Relaxed surfaces of MoCZr2NB (Cmcm)

Miller indices refer to the conventional cell with roughly a = 3.2 Å, b = 27.4 Å, c = 3.2 Å. A slab's termination, or an adsorbate's site, needn't be the most stable one. Unless it was free, the lattice is the bulk crystal's, which may come from another functional.

A (010) slab with NH3 added as an adsorbate (B8C8H3Mo8N9Zr16), relaxed in r2SCAN with the first 24 atoms held:
52
Lattice="0 6.4932 0 -6.4585 -3.2466 0 0 0 26.2515" pbc="T T F"
N -4.037 0 6.272
N -0.807 0 6.272
N -4.037 3.247 6.272
N -0.807 3.247 6.272
Zr -5.651 -1.623 6.398
Zr -5.651 1.623 6.398
Zr -2.422 1.623 6.398
Zr -2.422 4.87 6.398
C -5.651 -1.623 8.516
C -5.651 1.623 8.516
C -2.422 1.623 8.516
C -2.422 4.87 8.516
Zr -4.037 0 8.654
Zr -0.807 0 8.654
Zr -4.037 3.247 8.654
Zr -0.807 3.247 8.654
Mo -5.651 -1.623 10.683
Mo -5.651 1.623 10.683
Mo -2.422 1.623 10.683
Mo -2.422 4.87 10.683
B -4.037 0 11.353
B -0.807 0 11.353
B -4.037 3.247 11.353
B -0.807 3.247 11.353
B -5.651 0 12.398
B -2.422 0.001 12.397
B -5.651 3.247 12.398
B -2.422 3.246 12.397
Mo -4.036 -1.623 13.066
Mo -4.037 1.623 13.066
Mo -0.807 1.623 13.064
Mo -0.807 4.87 13.067
Zr -5.655 -0.004 15.098
Zr -2.418 0.005 15.098
Zr -2.418 3.242 15.098
Zr -5.654 3.252 15.098
C -4.035 -1.623 15.234
C -4.038 1.624 15.234
C -0.808 1.624 15.224
C -0.807 4.87 15.233
Zr -4.032 -1.623 17.349
Zr -0.808 4.871 17.347
Zr -4.041 1.624 17.35
Zr -0.809 1.625 17.408
N -5.647 0.007 17.477
N -2.426 -0.005 17.477
N -5.647 3.241 17.477
N -2.426 3.253 17.476
N -0.723 1.608 19.912
H -0.129 0.841 20.211
H -0.311 2.467 20.262
H -1.626 1.492 20.358

A (010) slab with NH3 added as an adsorbate (B8C8H3Mo8N9Zr16), relaxed in r2SCAN with the first 24 atoms held:
52
Lattice="0 6.4932 0 -6.4585 -3.2466 0 0 0 26.2515" pbc="T T F"
N -4.037 0 6.272
N -0.807 0 6.272
N -4.037 3.247 6.272
N -0.807 3.247 6.272
Zr -5.651 -1.623 6.398
Zr -5.651 1.623 6.398
Zr -2.422 1.623 6.398
Zr -2.422 4.87 6.398
C -5.651 -1.623 8.516
C -5.651 1.623 8.516
C -2.422 1.623 8.516
C -2.422 4.87 8.516
Zr -4.037 0 8.654
Zr -0.807 0 8.654
Zr -4.037 3.247 8.654
Zr -0.807 3.247 8.654
Mo -5.651 -1.623 10.683
Mo -5.651 1.623 10.683
Mo -2.422 1.623 10.683
Mo -2.422 4.87 10.683
B -4.037 0 11.353
B -0.807 0 11.353
B -4.037 3.247 11.353
B -0.807 3.247 11.353
B -5.651 0 12.394
B -2.422 0 12.395
B -5.651 3.247 12.395
B -2.422 3.247 12.395
Mo -4.037 -1.623 13.067
Mo -4.036 1.623 13.066
Mo -0.807 1.624 13.067
Mo -0.807 4.87 13.066
Zr -5.651 0 15.087
Zr -2.421 0 15.088
Zr -5.651 3.246 15.089
Zr -2.423 3.247 15.088
C -4.036 -1.624 15.237
C -4.036 1.624 15.233
C -0.808 1.623 15.237
C -0.808 4.871 15.233
Zr -4.035 1.619 17.344
Zr -0.809 4.866 17.344
Zr -4.038 -1.617 17.353
Zr -0.805 1.629 17.353
N -5.651 0.004 17.459
N -2.423 0.001 17.481
N -5.651 3.241 17.478
N -2.421 3.247 17.481
H -5.651 3.471 19.729
N -5.651 -2.457 20.577
H -0.004 0.517 21.12
H -4.84 3.764 21.12
